Relaxed structures from a DFT study of these cases:
- H2 adsorbed on a full inhibitor layer of octylphosphonic acid (bound by OctPO3H2 + OH* → PC8H18O3* + H2O; 0.7 per nm²) on methylated amorphous SiO2 (a model of SiOCH), with 2.8 Si-CH3 and 1.4 OH per nm²
- the reaction C8H18O3P* + H2 → OctPO3H2 + H* at a full inhibitor layer of octylphosphonic acid (bound by OctPO3H2 + OH* → PC8H18O3* + H2O; 0.7 per nm²) on methylated amorphous SiO2 (a model of SiOCH), with 2.8 Si-CH3 and 1.4 OH per nm²

They can include metastable forms and reference structures, such as a clean host or a free molecule. Learned potentials proposed many of the starting structures, and made any amorphous part.

A slab (C12H37O58PSi29), relaxed in r2SCAN+rVV10 with the first 34 atoms held:
137
Lattice="12.0481 0 0 -0.1842 12.0409 0 0 0 30" pbc="T T F"
H 6.495 8.504 6
H 1.397 2.37 6.221
H 5.891 4.253 6.189
H 11.44 11.547 6.235
O 0.269 11.591 6.618
O 0.771 2.226 6.933
O 8.161 3.645 7.092
H 10.633 4.226 7.212
Si 6.606 3.958 7.436
Si 6.571 8.685 7.449
Si 0.771 0.764 7.654
O 7.192 10.182 7.744
H 2.94 4.14 7.884
Si 9.444 3.98 8.027
O 5.941 2.668 8.148
O 7.549 7.546 8.092
O 5.076 8.57 8.086
O 2.237 0.405 8.21
O 6.488 5.182 8.481
O 9.145 0.083 8.704
O 11.695 0.874 8.784
O 9.067 5.368 8.81
O 3.884 10.753 8.875
O 9.703 2.679 8.951
Si 7.654 6.183 8.968
Si 7.948 10.878 9.001
Si 3.326 0.06 9.346
Si 10.2 1.178 9.301
Si 4.285 9.267 9.312
O 8.806 9.659 9.647
O 2.968 8.441 9.835
O 6.863 11.426 10.101
O 5.329 9.28 10.562
O 2.308 11.819 10.685
Si 3.019 4.299 9.331
O 3.007 5.893 9.468
O 4.469 1.165 9.66
Si 5.365 2.513 9.668
O 4.391 3.75 9.989
O 1.813 3.59 10.152
O 7.307 6.454 10.518
Si 2.842 7.024 10.581
O 6.532 2.608 10.812
O 10.333 1.101 10.905
Si 9.202 9.477 11.213
O 1.4 6.791 11.287
O 11.728 3.285 11.528
O 10.678 10.025 11.49
O 4.131 7.029 11.581
Si 1.301 3.324 11.668
O 9.019 7.962 11.715
Si 7.097 11.469 11.711
Si 10.463 2.365 11.908
O 9.027 3.169 11.851
Si 4.968 8.395 11.913
Si 7.579 2.405 12.034
Si 7.677 7.084 11.953
Si 2.001 0.289 12.135
O 7.955 0.841 12.071
O 8.165 10.339 12.093
O 1.948 1.925 12.22
O 0.317 11.817 12.361
O 6.406 7.955 12.512
O 1.695 4.583 12.641
O 5.856 11.288 12.728
Si 1.155 6.133 12.759
Si 11.411 10.604 12.81
O 3.984 9.25 12.861
O 8.005 5.964 13.044
O 2.74 11.618 13.264
O 10.745 1.874 13.41
O 11.696 6.099 13.364
O 0.211 9.352 13.359
O 7.07 2.744 13.537
O 1.911 7.201 13.735
H 9.202 3.889 13.773
O 10.334 11.291 13.832
Si 3.352 10.27 13.952
Si 1.104 8.486 14.401
Si 5.971 11.235 14.389
Si 10.313 0.735 14.464
H 7.119 9.116 14.516
Si 8.49 5.777 14.591
O 9.109 4.263 14.659
H 8.292 10.402 14.754
O 6.258 0.706 14.936
O 8.803 1.068 14.908
Si 7.374 1.881 14.924
O 2.274 9.492 14.882
O 4.536 10.714 14.938
Si 11.309 6.434 14.952
O 9.72 6.781 14.972
C 7.276 10.089 14.983
H 6.198 5.561 15.44
O 0.085 7.774 15.43
O 11.305 0.928 15.75
H 11.407 4.092 15.72
C 7.093 6.108 15.737
H 6.858 7.174 15.71
H 2.085 0.699 15.853
C 11.819 5.045 16.047
H 0.861 4.976 16.057
H 7.176 9.969 16.063
O 11.79 10.57 16.32
C 7.153 2.807 16.491
H 6.247 3.414 16.467
H 8.001 3.441 16.731
P -0.153 11.977 16.728
H 7.335 5.849 16.769
H 4.387 0.429 16.856
C 1.688 0.594 16.868
H 11.494 5.229 17.074
H 2.37 10.708 17.201
H 1.635 1.596 17.305
H 7.029 2.067 17.286
H 6.491 11.78 17.424
H 8.733 10.92 17.573
H 4.585 10.162 17.707
C 2.381 11.685 17.691
C 4.011 0.112 17.833
H 9.139 8.48 17.897
H 6.807 9.348 18.075
O 11.469 0.265 18.163
C 4.717 11.032 18.361
C 6.199 11.382 18.403
H 10.522 11.748 18.369
H 4.064 0.987 18.493
H 10.493 9.404 18.513
C 8.577 10.457 18.558
C 9.431 9.2 18.666
C 7.085 10.184 18.728
H 1.937 11.542 18.681
H 6.565 0.147 19.125
H 8.878 11.197 19.314
H 4.378 10.721 19.357
H 9.305 8.725 19.641
H 6.891 9.837 19.749

A slab (C12H39O58PSi29), relaxed in r2SCAN+rVV10 with the first 34 atoms held:
139
Lattice="12.0481 0 0 -0.1842 12.0409 0 0 0 30" pbc="T T F"
H 6.495 8.504 6
H 1.397 2.37 6.221
H 5.891 4.253 6.189
H 11.44 11.547 6.235
O 0.269 11.591 6.618
O 0.771 2.226 6.933
O 8.161 3.645 7.092
H 10.633 4.226 7.212
Si 6.606 3.958 7.436
Si 6.571 8.685 7.449
Si 0.771 0.764 7.654
O 7.192 10.182 7.744
H 2.94 4.14 7.884
Si 9.444 3.98 8.027
O 5.941 2.668 8.148
O 7.549 7.546 8.092
O 5.076 8.57 8.086
O 2.237 0.405 8.21
O 6.488 5.182 8.481
O 9.145 0.083 8.704
O 11.695 0.874 8.784
O 9.067 5.368 8.81
O 3.884 10.753 8.875
O 9.703 2.679 8.951
Si 7.654 6.183 8.968
Si 7.948 10.878 9.001
Si 3.326 0.06 9.346
Si 10.2 1.178 9.301
Si 4.285 9.267 9.312
O 8.806 9.659 9.647
O 2.968 8.441 9.835
O 6.863 11.426 10.101
O 5.329 9.28 10.562
O 2.308 11.819 10.685
Si 3.019 4.297 9.332
O 3.014 5.892 9.467
O 4.471 1.164 9.661
Si 5.367 2.513 9.668
O 4.39 3.747 9.989
O 1.813 3.591 10.16
O 7.298 6.462 10.512
Si 2.848 7.023 10.578
O 6.538 2.612 10.807
O 10.33 1.093 10.905
Si 9.201 9.475 11.214
O 1.405 6.791 11.28
O 11.728 3.265 11.539
O 10.677 10.022 11.49
O 4.134 7.03 11.58
Si 1.301 3.317 11.674
O 9.019 7.959 11.713
Si 7.095 11.466 11.715
Si 10.466 2.344 11.922
O 9.035 3.159 11.868
Si 7.675 7.083 11.947
Si 4.975 8.395 11.914
Si 7.579 2.404 12.033
Si 1.997 0.283 12.135
O 7.953 0.841 12.067
O 8.162 10.335 12.095
O 1.953 1.921 12.229
O 0.308 11.822 12.359
O 6.412 7.957 12.516
O 1.675 4.58 12.649
Si 1.14 6.133 12.747
O 5.862 11.292 12.744
Si 11.418 10.595 12.808
O 4 9.254 12.861
O 7.997 5.945 13.019
H 4.585 4.898 13.152
O 11.666 6.13 13.312
O 0.241 9.345 13.326
O 2.727 11.601 13.261
O 10.752 1.844 13.424
H 4.978 4.313 13.394
O 7.057 2.748 13.529
O 1.898 7.174 13.745
H 9.193 3.887 13.752
O 10.331 11.267 13.835
Si 3.354 10.263 13.953
Si 1.107 8.483 14.396
Si 5.955 11.259 14.408
Si 10.282 0.706 14.468
O 9.102 4.258 14.639
Si 8.473 5.768 14.568
H 7.05 9.125 14.662
H 8.266 10.388 14.768
O 6.221 0.735 14.946
O 8.77 1.054 14.876
Si 7.356 1.889 14.919
Si 11.28 6.451 14.901
O 9.693 6.79 14.94
O 2.307 9.446 14.873
O 4.519 10.734 14.945
C 7.249 10.126 15.048
H 1.869 1.171 15.325
H 6.186 5.531 15.402
O 0.054 7.784 15.405
H 11.364 4.098 15.61
C 7.071 6.09 15.704
H 6.817 7.152 15.671
O 11.204 0.871 15.81
H 2.701 3.47 15.786
H 0.844 4.954 15.894
C 11.804 5.035 15.948
O 0.099 10.625 16.039
H 3.5 5.682 16.079
H 7.176 10.092 16.139
H 4.24 8.129 16.29
C 1.76 0.925 16.387
C 7.169 2.816 16.49
H 6.282 3.45 16.473
P 0.07 12.009 16.526
H 2.592 0.262 16.641
H 8.036 3.424 16.731
H 7.308 5.842 16.74
C 2.858 3.182 16.834
H 3.839 2.694 16.868
H 11.536 5.191 16.995
C 1.768 2.197 17.241
H 0.8 2.7 17.161
C 3.672 5.59 17.16
H 7.028 2.074 17.28
H 4.74 5.375 17.281
C 4.234 8.072 17.385
H 2.293 7.174 17.597
H 2.777 9.652 17.615
H 4.443 10.222 17.643
C 2.848 4.431 17.711
H 5.266 7.861 17.688
H 1.812 4.765 17.832
C 3.337 6.921 17.823
C 3.786 9.411 17.958
O 11.911 0.084 18.07
H 1.883 1.92 18.293
H 11.4 11.276 18.39
H 3.195 4.177 18.719
H 3.393 6.814 18.914
H 3.776 9.384 19.051

A slab (C12H39O58PSi29), relaxed in r2SCAN+rVV10 with the first 34 atoms held:
139
Lattice="12.0481 0 0 -0.1842 12.0409 0 0 0 30" pbc="T T F"
H 6.495 8.504 6
H 1.397 2.37 6.221
H 5.891 4.253 6.189
H 11.44 11.547 6.235
O 0.269 11.591 6.618
O 0.771 2.226 6.933
O 8.161 3.645 7.092
H 10.633 4.226 7.212
Si 6.606 3.958 7.436
Si 6.571 8.685 7.449
Si 0.771 0.764 7.654
O 7.192 10.182 7.744
H 2.94 4.14 7.884
Si 9.444 3.98 8.027
O 5.941 2.668 8.148
O 7.549 7.546 8.092
O 5.076 8.57 8.086
O 2.237 0.405 8.21
O 6.488 5.182 8.481
O 9.145 0.083 8.704
O 11.695 0.874 8.784
O 9.067 5.368 8.81
O 3.884 10.753 8.875
O 9.703 2.679 8.951
Si 7.654 6.183 8.968
Si 7.948 10.878 9.001
Si 3.326 0.06 9.346
Si 10.2 1.178 9.301
Si 4.285 9.267 9.312
O 8.806 9.659 9.647
O 2.968 8.441 9.835
O 6.863 11.426 10.101
O 5.329 9.28 10.562
O 2.308 11.819 10.685
Si 3.019 4.299 9.331
O 3.007 5.893 9.468
O 4.469 1.165 9.661
Si 5.365 2.513 9.668
O 4.39 3.75 9.989
O 1.812 3.589 10.151
O 7.308 6.454 10.518
Si 2.841 7.023 10.58
O 6.533 2.608 10.811
O 10.332 1.101 10.905
Si 9.202 9.477 11.213
O 1.398 6.793 11.285
O 11.727 3.285 11.527
O 10.678 10.027 11.49
O 4.13 7.028 11.58
Si 1.3 3.325 11.667
O 9.019 7.963 11.716
Si 7.097 11.469 11.711
Si 10.463 2.365 11.908
O 9.027 3.169 11.854
Si 4.967 8.394 11.912
Si 7.578 2.405 12.035
Si 7.677 7.084 11.952
Si 2.001 0.289 12.135
O 7.954 0.842 12.071
O 8.164 10.339 12.093
O 1.95 1.926 12.219
O 0.318 11.817 12.363
O 6.406 7.953 12.511
O 1.695 4.585 12.639
O 5.855 11.287 12.727
Si 1.153 6.134 12.757
Si 11.41 10.605 12.81
O 3.983 9.251 12.859
O 8.008 5.964 13.044
O 2.743 11.62 13.264
O 10.748 1.874 13.411
O 11.694 6.1 13.362
O 0.208 9.352 13.359
O 7.064 2.743 13.536
O 1.909 7.202 13.733
H 9.203 3.885 13.773
O 10.331 11.294 13.83
Si 3.352 10.27 13.951
Si 1.102 8.487 14.402
Si 5.973 11.232 14.388
Si 10.311 0.737 14.464
H 3.708 2.719 14.48
H 7.146 9.123 14.476
Si 8.489 5.774 14.591
O 9.106 4.258 14.659
H 8.294 10.416 14.787
O 6.262 0.701 14.937
O 8.803 1.075 14.906
Si 7.37 1.882 14.924
O 2.273 9.494 14.88
O 4.537 10.71 14.938
Si 11.311 6.431 14.952
O 9.721 6.775 14.977
C 7.276 10.082 14.977
H 3.737 2.909 15.197
H 6.199 5.546 15.437
O 0.084 7.773 15.431
H 11.395 4.092 15.732
C 7.088 6.105 15.732
H 6.843 7.169 15.691
O 11.3 0.925 15.753
H 2.082 0.7 15.863
H 0.871 4.954 16.022
C 11.829 5.041 16.042
H 7.149 9.927 16.049
O 11.797 10.564 16.299
C 7.145 2.805 16.492
H 6.229 3.396 16.471
H 7.983 3.453 16.729
P -0.156 11.968 16.724
H 7.328 5.861 16.767
H 4.379 0.413 16.852
C 1.679 0.593 16.876
H 11.537 5.237 17.076
H 2.356 10.707 17.221
H 1.621 1.595 17.311
H 7.036 2.063 17.287
H 6.476 11.763 17.414
H 8.708 10.922 17.555
H 9.08 8.468 17.715
H 4.56 10.151 17.728
C 2.373 11.688 17.703
C 4.005 0.109 17.834
H 6.771 9.326 18.037
O 11.456 0.234 18.159
H 10.456 9.322 18.382
C 4.706 11.028 18.37
C 6.192 11.362 18.395
H 10.513 11.709 18.354
H 4.066 0.991 18.484
C 9.392 9.128 18.529
C 8.562 10.406 18.513
C 7.068 10.151 18.698
H 1.932 11.554 18.696
H 6.578 0.12 19.118
H 8.893 11.094 19.305
H 4.372 10.734 19.373
H 9.263 8.59 19.471
H 6.88 9.793 19.716

A slab (C12H37O58PSi29), relaxed in r2SCAN+rVV10 with the first 34 atoms held:
137
Lattice="12.0481 0 0 -0.1842 12.0409 0 0 0 30" pbc="T T F"
H 6.495 8.504 6
H 1.397 2.37 6.221
H 5.891 4.253 6.189
H 11.44 11.547 6.235
O 0.269 11.591 6.618
O 0.771 2.226 6.933
O 8.161 3.645 7.092
H 10.633 4.226 7.212
Si 6.606 3.958 7.436
Si 6.571 8.685 7.449
Si 0.771 0.764 7.654
O 7.192 10.182 7.744
H 2.94 4.14 7.884
Si 9.444 3.98 8.027
O 5.941 2.668 8.148
O 7.549 7.546 8.092
O 5.076 8.57 8.086
O 2.237 0.405 8.21
O 6.488 5.182 8.481
O 9.145 0.083 8.704
O 11.695 0.874 8.784
O 9.067 5.368 8.81
O 3.884 10.753 8.875
O 9.703 2.679 8.951
Si 7.654 6.183 8.968
Si 7.948 10.878 9.001
Si 3.326 0.06 9.346
Si 10.2 1.178 9.301
Si 4.285 9.267 9.312
O 8.806 9.659 9.647
O 2.968 8.441 9.835
O 6.863 11.426 10.101
O 5.329 9.28 10.562
O 2.308 11.819 10.685
Si 3.019 4.299 9.331
O 3.007 5.893 9.468
O 4.469 1.165 9.66
Si 5.366 2.513 9.668
O 4.391 3.75 9.989
O 1.813 3.59 10.152
O 7.307 6.454 10.518
Si 2.841 7.023 10.58
O 6.532 2.607 10.812
O 10.333 1.101 10.905
Si 9.202 9.477 11.213
O 1.399 6.792 11.287
O 11.728 3.286 11.528
O 10.678 10.025 11.49
O 4.13 7.028 11.58
Si 1.301 3.324 11.669
O 9.019 7.962 11.716
Si 7.097 11.469 11.711
Si 10.463 2.365 11.908
O 9.028 3.169 11.853
Si 4.968 8.394 11.913
Si 7.579 2.405 12.035
Si 7.677 7.084 11.953
Si 2 0.289 12.135
O 7.955 0.842 12.071
O 8.164 10.339 12.093
O 1.947 1.925 12.22
O 0.317 11.816 12.361
O 6.406 7.953 12.512
O 1.695 4.583 12.642
O 5.855 11.289 12.727
Si 1.154 6.133 12.759
Si 11.411 10.603 12.81
O 3.985 9.25 12.861
O 8.006 5.963 13.043
O 2.74 11.617 13.264
O 10.747 1.873 13.411
O 11.695 6.099 13.364
O 0.21 9.35 13.358
O 7.068 2.743 13.537
O 1.91 7.2 13.735
H 9.205 3.888 13.774
O 10.333 11.291 13.83
Si 3.352 10.269 13.952
Si 1.103 8.486 14.402
Si 5.971 11.235 14.388
Si 10.313 0.734 14.464
H 7.124 9.118 14.497
Si 8.489 5.776 14.591
O 9.106 4.261 14.66
H 8.291 10.405 14.761
O 6.259 0.705 14.938
O 8.804 1.068 14.907
Si 7.374 1.881 14.924
O 2.274 9.491 14.881
O 4.536 10.713 14.938
Si 11.308 6.433 14.952
O 9.719 6.78 14.972
C 7.274 10.086 14.978
H 6.197 5.557 15.438
O 0.084 7.773 15.43
H 11.407 4.09 15.717
C 7.09 6.107 15.735
H 6.853 7.173 15.703
O 11.303 0.925 15.751
H 2.086 0.717 15.866
C 11.816 5.044 16.047
H 0.859 4.975 16.061
H 7.166 9.952 16.055
O 11.807 10.566 16.295
C 7.154 2.804 16.493
H 6.251 3.414 16.471
H 8.005 3.434 16.735
P -0.15 11.97 16.721
H 7.333 5.853 16.767
H 4.387 0.427 16.864
C 1.684 0.598 16.878
H 11.487 5.226 17.073
H 2.367 10.71 17.198
H 1.623 1.594 17.326
H 7.027 2.062 17.285
H 6.482 11.771 17.425
H 8.712 10.923 17.551
H 4.572 10.154 17.712
C 2.378 11.684 17.694
C 4.008 0.108 17.841
H 9.096 8.469 17.761
H 6.784 9.33 18.044
O 11.461 0.233 18.157
H 10.471 9.35 18.393
C 4.711 11.023 18.366
C 6.195 11.364 18.402
H 10.525 11.7 18.355
H 4.063 0.981 18.502
C 8.568 10.421 18.518
C 9.41 9.15 18.556
C 7.076 10.157 18.704
H 1.934 11.534 18.683
H 6.572 0.12 19.13
H 8.893 11.125 19.298
H 4.374 10.714 19.363
H 9.295 8.634 19.511
H 6.891 9.798 19.723

A slab (C12H37O58PSi29), relaxed in r2SCAN+rVV10 with the first 34 atoms held:
137
Lattice="12.0481 0 0 -0.1842 12.0409 0 0 0 30" pbc="T T F"
H 6.495 8.504 6
H 1.397 2.37 6.221
H 5.891 4.253 6.189
H 11.44 11.547 6.235
O 0.269 11.591 6.618
O 0.771 2.226 6.933
O 8.161 3.645 7.092
H 10.633 4.226 7.212
Si 6.606 3.958 7.436
Si 6.571 8.685 7.449
Si 0.771 0.764 7.654
O 7.192 10.182 7.744
H 2.94 4.14 7.884
Si 9.444 3.98 8.027
O 5.941 2.668 8.148
O 7.549 7.546 8.092
O 5.076 8.57 8.086
O 2.237 0.405 8.21
O 6.488 5.182 8.481
O 9.145 0.083 8.704
O 11.695 0.874 8.784
O 9.067 5.368 8.81
O 3.884 10.753 8.875
O 9.703 2.679 8.951
Si 7.654 6.183 8.968
Si 7.948 10.878 9.001
Si 3.326 0.06 9.346
Si 10.2 1.178 9.301
Si 4.285 9.267 9.312
O 8.806 9.659 9.647
O 2.968 8.441 9.835
O 6.863 11.426 10.101
O 5.329 9.28 10.562
O 2.308 11.819 10.685
Si 3.019 4.298 9.333
O 3.017 5.892 9.465
O 4.471 1.164 9.661
Si 5.367 2.512 9.668
O 4.389 3.746 9.991
O 1.812 3.594 10.161
O 7.3 6.464 10.512
Si 2.851 7.022 10.579
O 6.539 2.613 10.804
O 10.33 1.094 10.905
Si 9.202 9.477 11.213
O 1.409 6.788 11.281
O 11.729 3.267 11.541
O 10.678 10.026 11.488
O 4.139 7.028 11.58
Si 1.301 3.318 11.675
O 9.022 7.961 11.713
Si 7.095 11.467 11.715
Si 10.465 2.346 11.923
O 9.035 3.159 11.87
Si 7.678 7.086 11.946
Si 4.977 8.394 11.914
Si 7.577 2.406 12.033
Si 1.998 0.283 12.135
O 7.95 0.843 12.068
O 8.163 10.338 12.094
O 1.954 1.921 12.228
O 0.31 11.823 12.364
O 6.415 7.959 12.516
O 1.68 4.579 12.652
Si 1.145 6.132 12.749
O 5.862 11.289 12.743
Si 11.416 10.597 12.809
O 4.001 9.252 12.862
O 8.001 5.945 13.016
O 11.67 6.126 13.315
O 0.235 9.344 13.326
O 2.731 11.602 13.26
O 10.753 1.845 13.425
O 7.05 2.754 13.527
H 9.194 3.883 13.749
O 1.899 7.178 13.745
O 10.328 11.27 13.833
Si 3.355 10.263 13.952
Si 1.104 8.484 14.395
Si 5.955 11.259 14.408
Si 10.278 0.708 14.467
O 9.106 4.256 14.636
Si 8.475 5.766 14.565
H 7.054 9.127 14.665
H 8.268 10.392 14.768
O 6.218 0.736 14.943
O 8.765 1.06 14.871
Si 7.349 1.893 14.915
Si 11.282 6.449 14.903
O 9.693 6.787 14.941
O 2.303 9.451 14.871
O 4.521 10.73 14.945
C 7.252 10.129 15.049
H 1.863 1.165 15.334
H 6.186 5.513 15.384
O 0.054 7.783 15.406
H 11.372 4.096 15.615
C 7.064 6.082 15.692
H 6.8 7.141 15.654
O 11.196 0.869 15.813
H 2.698 3.458 15.806
H 0.847 4.959 15.905
C 11.806 5.035 15.953
O 0.087 10.619 16.039
H 3.497 5.663 16.1
H 7.179 10.096 16.14
H 4.216 8.111 16.296
C 1.75 0.916 16.396
C 7.165 2.815 16.49
H 6.271 3.44 16.481
P 0.059 12.003 16.529
H 2.581 0.25 16.649
H 8.027 3.431 16.727
H 7.293 5.838 16.73
H 3.832 2.677 16.888
C 2.852 3.167 16.853
H 11.533 5.192 16.999
H 0.793 2.69 17.174
C 3.665 5.576 17.182
H 7.036 2.069 17.278
C 1.76 2.184 17.255
H 4.734 5.367 17.308
C 4.208 8.064 17.391
H 2.274 7.152 17.607
H 2.74 9.637 17.598
H 4.403 10.216 17.635
C 2.842 4.415 17.732
H 5.241 7.863 17.698
C 3.32 6.908 17.837
H 1.806 4.748 17.852
C 3.748 9.403 17.952
O 11.894 0.072 18.072
H 1.87 1.903 18.306
H 11.407 11.255 18.392
H 3.189 4.16 18.74
H 3.375 6.808 18.928
H 3.728 9.384 19.045

A slab (C4H20O55Si29), relaxed in r2SCAN+rVV10 with the first 34 atoms held:
108
Lattice="12.0481 0 0 -0.1842 12.0409 0 0 0 30" pbc="T T F"
H 6.495 8.504 6
H 1.397 2.37 6.221
H 5.891 4.253 6.189
H 11.44 11.547 6.235
O 0.269 11.591 6.618
O 0.771 2.226 6.933
O 8.161 3.645 7.092
H 10.633 4.226 7.212
Si 6.606 3.958 7.436
Si 6.571 8.685 7.449
Si 0.771 0.764 7.654
O 7.192 10.182 7.744
H 2.94 4.14 7.884
Si 9.444 3.98 8.027
O 5.941 2.668 8.148
O 7.549 7.546 8.092
O 5.076 8.57 8.086
O 2.237 0.405 8.21
O 6.488 5.182 8.481
O 9.145 0.083 8.704
O 11.695 0.874 8.784
O 9.067 5.368 8.81
O 3.884 10.753 8.875
O 9.703 2.679 8.951
Si 7.654 6.183 8.968
Si 7.948 10.878 9.001
Si 3.326 0.06 9.346
Si 10.2 1.178 9.301
Si 4.285 9.267 9.312
O 8.806 9.659 9.647
O 2.968 8.441 9.835
O 6.863 11.426 10.101
O 5.329 9.28 10.562
O 2.308 11.819 10.685
Si 3.016 4.298 9.331
O 3.009 5.892 9.47
O 4.473 1.164 9.662
Si 5.367 2.514 9.67
O 4.385 3.746 9.99
O 1.803 3.595 10.15
O 7.304 6.464 10.516
Si 2.848 7.024 10.582
O 6.537 2.626 10.811
O 10.324 1.087 10.904
Si 9.203 9.48 11.212
O 1.408 6.794 11.294
O 11.727 3.26 11.542
O 10.682 10.025 11.474
O 4.136 7.032 11.582
Si 1.299 3.315 11.666
O 9.018 7.967 11.719
Si 7.093 11.465 11.715
Si 10.469 2.332 11.929
O 9.041 3.153 11.876
Si 4.967 8.402 11.918
Si 7.578 2.41 12.039
Si 7.672 7.091 11.951
Si 2.006 0.293 12.133
O 7.934 0.845 12.064
O 8.179 10.352 12.097
O 1.964 1.927 12.215
O 0.315 11.829 12.332
O 6.408 7.966 12.516
O 1.686 4.574 12.643
O 5.864 11.264 12.744
Si 1.157 6.121 12.756
Si 11.439 10.597 12.779
O 3.974 9.249 12.867
O 7.998 5.962 13.033
O 0.281 9.347 13.277
O 2.736 11.617 13.261
O 10.768 1.812 13.418
O 11.697 6.126 13.358
O 7.072 2.755 13.541
H 9.209 3.89 13.734
O 1.931 7.166 13.748
O 10.409 11.227 13.883
Si 3.352 10.28 13.958
Si 1.135 8.476 14.348
Si 5.964 11.24 14.41
Si 10.322 0.688 14.499
O 9.174 4.28 14.618
Si 8.5 5.77 14.573
H 7.063 9.108 14.676
H 8.276 10.377 14.74
O 8.778 1.01 14.844
O 6.227 0.72 14.933
Si 7.374 1.861 14.912
Si 11.297 6.484 14.936
O 2.261 9.5 14.881
O 4.529 10.71 14.949
O 9.706 6.81 14.954
C 7.267 10.114 15.046
H 6.237 5.437 15.44
O 0.055 7.858 15.38
H 11.134 0.829 15.712
C 7.098 6.042 15.725
H 6.798 7.092 15.683
H 11.43 4.172 15.756
H 0.875 5.078 16.08
C 11.832 5.136 16.067
H 7.218 10.095 16.137
C 7.233 2.765 16.499
H 6.286 3.301 16.571
H 8.052 3.456 16.672
H 7.359 5.815 16.759
H 11.503 5.338 17.088
H 7.24 2.009 17.288
